Relaxed structures: R-3m Bi(0001) on I4/mmm Ca4P2O(101)

4 cells of Bi(0001) on 2 of Ca4P2O(101), with [1-210] along [010]; the film is strained by −0.1% and −0.9% in the plane and +1.0% along its normal. The learned potential PET-MAD placed the film on the substrate, for up to three pairs of terminations. DFT then relaxed up to 6 Å on each side of the interface, with the rest of the substrate held and the rest of the film rigid, and the same atoms of each slab alone.

The strained slab of R-3m Bi(0001) alone (Bi24), relaxed in r2SCAN+rVV10:
24
Lattice="4.4829 0 0 0 15.6634 0 0 0 23.04" pbc="T T F"
Bi 0.003 3.464 6.548
Bi 2.244 7.379 6.547
Bi 0.003 11.294 6.548
Bi 2.244 15.211 6.549
Bi 0.002 0.862 8.179
Bi 2.244 4.778 8.179
Bi 0.003 8.692 8.179
Bi 2.244 12.608 8.178
Bi 2.244 2.191 10.692
Bi 0.003 6.107 10.692
Bi 2.244 10.023 10.692
Bi 0.003 13.939 10.692
Bi 0.003 3.506 12.309
Bi 2.245 7.422 12.309
Bi 0.003 11.337 12.309
Bi 2.245 15.253 12.309
Bi 0.003 0.916 14.866
Bi 2.245 4.832 14.866
Bi 0.003 8.748 14.866
Bi 2.245 12.664 14.866
Bi 2.245 2.227 16.48
Bi 0.004 6.142 16.48
Bi 2.245 10.058 16.48
Bi 0.004 13.974 16.48

The interface (Bi24Ca40O10P20), relaxed in r2SCAN+rVV10:
94
Lattice="4.4829 0 0 0 15.6634 0 0 0 46.08" pbc="T T F"
Ca 2.23 1.046 6.842
Ca 4.471 8.878 6.842
P 2.242 3.622 7.387
Ca 0.001 5.394 7.43
P 0.001 11.453 7.387
Ca 2.243 13.226 7.43
P 2.23 7.646 8.146
P 4.471 15.477 8.146
Ca 4.481 2.58 9.223
Ca 2.24 10.412 9.223
Ca 2.242 5.111 9.775
O 0 5.163 9.752
Ca 0 12.942 9.775
O 2.241 12.995 9.752
Ca 0.002 7.52 10.502
Ca 2.243 15.351 10.502
P 2.24 2.47 11.41
P 4.481 10.302 11.41
Ca 0 4.491 11.924
Ca 2.241 12.322 11.924
P 2.241 6.446 12.508
P 0 14.278 12.508
Ca 0 1.358 13.327
Ca 2.241 9.189 13.327
O 0 3.849 14.071
Ca 2.241 3.849 14.071
Ca 0 11.681 14.071
O 2.241 11.681 14.071
Ca 0 6.341 14.816
Ca 2.241 14.172 14.816
P 2.241 1.252 15.635
P 0 9.084 15.635
Ca 0 3.208 16.219
Ca 2.241 11.039 16.219
P 2.241 5.163 16.803
P 0 12.995 16.803
Ca 0 0.075 17.623
Ca 2.241 7.906 17.623
O 0 2.566 18.367
Ca 2.241 2.566 18.367
Ca 0 10.398 18.367
O 2.241 10.398 18.367
Ca 0 5.058 19.111
Ca 2.241 12.889 19.111
P 0 7.801 19.93
P 2.241 15.632 19.93
Ca 0 1.924 20.515
Ca 2.241 9.756 20.515
P 2.241 3.88 21.099
P 0 11.712 21.099
Ca 4.463 14.504 21.946
Ca 2.254 6.667 21.953
O 4.456 1.245 22.661
Ca 2.215 1.273 22.679
Ca 0.018 9.101 22.682
O 2.26 9.081 22.663
Ca 4.48 3.774 23.343
Ca 2.233 11.598 23.332
P 0.045 6.536 24.21
P 2.183 14.364 24.191
Ca 4.415 0.858 24.932
Ca 2.294 8.678 24.932
P 2.179 2.662 25.256
P 0.045 10.495 25.262
Ca 2.287 5.473 25.838
Ca 4.424 13.301 25.783
O 4.361 15.287 26.831
O 2.337 7.477 26.854
Ca 2.138 0.127 27.013
Ca 0.082 8.003 27.026
Bi 2.929 9.947 29.181
Bi 3.409 2.125 29.273
Bi 0.934 13.607 29.343
Bi 0.902 5.77 29.365
Bi 1.13 0.657 30.832
Bi 0.718 8.518 30.781
Bi 3.16 12.365 31.025
Bi 3.158 4.574 31.056
Bi 0.916 3.2 33.436
Bi 3.162 7.142 33.427
Bi 0.935 11.037 33.432
Bi 3.171 14.966 33.424
Bi 3.167 1.892 35.049
Bi 0.925 5.808 35.049
Bi 3.167 9.724 35.049
Bi 0.925 13.64 35.049
Bi 0.925 0.566 37.606
Bi 3.167 4.481 37.606
Bi 0.925 8.397 37.606
Bi 3.167 12.313 37.606
Bi 0.926 3.171 39.22
Bi 3.167 7.087 39.22
Bi 0.926 11.003 39.22
Bi 3.167 14.919 39.22
